Relaxed surfaces of PtSi2 (Cmce)

Miller indices refer to the conventional cell with roughly a = 11.3 Å, b = 5.7 Å, c = 5.7 Å. A slab's termination, or an adsorbate's site, needn't be the most stable one. Unless it was free, the lattice is the bulk crystal's, which may come from another functional.

A (111) slab with H added as an adsorbate (1 H, 8 Pt and 16 Si atoms), relaxed in RPBE with the first 13 atoms held:
25
Lattice="6.3609 0 0 -2.6773 7.8044 0 0 0 21.9769" pbc="T T F"
Si 1.857 7.473 5.737
Si 0.363 0.2 6.765
Si 3.224 1.271 6.882
Si -0.797 4.11 7.015
Pt -0.405 6.541 7.396
Pt 1.052 2.478 7.451
Pt 3.58 3.375 8.374
Pt 2.128 7.27 8.423
Si 1.369 4.819 8.578
Si 5.471 1.834 8.742
Si 4.072 5.785 8.727
Si 0.009 7.474 9.714
Si 2.003 1.95 9.763
Si 4.346 3.707 10.732
Si 2.87 7.602 10.735
Si 0.673 4.586 10.904
Pt -0.13 2.152 11.122
Pt -1.586 6.125 11.114
Pt 2.445 2.893 12.007
Pt 0.974 6.856 12.016
Si 1.543 0.455 12.527
Si 2.848 5.297 12.498
Si 4.181 1.342 12.67
Si -0.119 1.625 13.683
H 0.19 2.778 14.593

A (111) slab with H added as an adsorbate (1 H, 8 Pt and 16 Si atoms), relaxed in RPBE with the first 13 atoms held:
25
Lattice="6.3609 0 0 -2.6773 7.8044 0 0 0 21.9769" pbc="T T F"
Si 1.857 7.473 5.737
Si 0.363 0.2 6.765
Si 3.224 1.271 6.882
Si -0.797 4.11 7.015
Pt -0.405 6.541 7.396
Pt 1.052 2.478 7.451
Pt 3.58 3.375 8.374
Pt 2.128 7.27 8.423
Si 1.369 4.819 8.578
Si 5.471 1.834 8.742
Si 4.072 5.785 8.727
Si 0.009 7.474 9.714
Si 2.003 1.95 9.763
Si 4.256 3.601 10.753
Si 2.963 7.585 10.752
Si 0.659 4.587 10.877
Pt -0.12 2.188 11.002
Pt -1.514 5.967 11.065
Pt 0.982 6.905 12.041
Pt 2.392 2.951 12.158
Si 2.857 5.357 12.51
Si 4.327 1.398 12.723
Si 0.472 1.46 13.262
Si -1.223 7.065 13.279
H -1.267 6.386 14.624

A (111) slab (8 Pt and 16 Si atoms), relaxed in RPBE with the first 13 atoms held:
24
Lattice="6.3609 0 0 -2.6773 7.8044 0 0 0 21.9769" pbc="T T F"
Si 1.857 7.473 5.737
Si 0.363 0.2 6.765
Si 3.224 1.271 6.882
Si -0.797 4.11 7.015
Pt -0.405 6.541 7.396
Pt 1.052 2.478 7.451
Pt 3.58 3.375 8.374
Pt 2.128 7.27 8.423
Si 1.369 4.819 8.578
Si 5.471 1.834 8.742
Si 4.072 5.785 8.727
Si 0.009 7.474 9.714
Si 2.003 1.95 9.763
Si 4.305 3.651 10.741
Si 2.9 7.6 10.735
Si 0.647 4.606 10.898
Pt -0.121 2.165 11.059
Pt -1.572 6.058 11.101
Pt 0.964 6.935 12.023
Pt 2.421 2.886 12.061
Si 2.813 5.313 12.461
Si 1.476 0.384 12.579
Si 4.316 1.416 12.705
Si 0.139 1.954 13.745

A (111) slab (8 Pt and 16 Si atoms), relaxed in RPBE with the first 13 atoms held:
24
Lattice="6.3609 0 0 -2.6773 7.8044 0 0 0 21.9769" pbc="T T F"
Si 1.857 7.473 5.737
Si 0.363 0.2 6.765
Si 3.224 1.271 6.882
Si -0.797 4.11 7.015
Pt -0.405 6.541 7.396
Pt 1.052 2.478 7.451
Pt 3.58 3.375 8.374
Pt 2.128 7.27 8.423
Si 1.369 4.819 8.578
Si 5.471 1.834 8.742
Si 4.072 5.785 8.727
Si 0.009 7.474 9.714
Si 2.003 1.95 9.763
Si 4.347 3.669 10.72
Si 2.9 7.494 10.745
Si 0.642 4.559 10.907
Pt -1.479 6.029 11.027
Pt -0.173 2.05 11.152
Pt 2.396 3.038 12.018
Pt 0.982 6.87 12.107
Si 4.195 1.436 12.517
Si 1.47 0.717 12.599
Si 2.949 5.428 12.671
Si -1.299 6.405 13.669
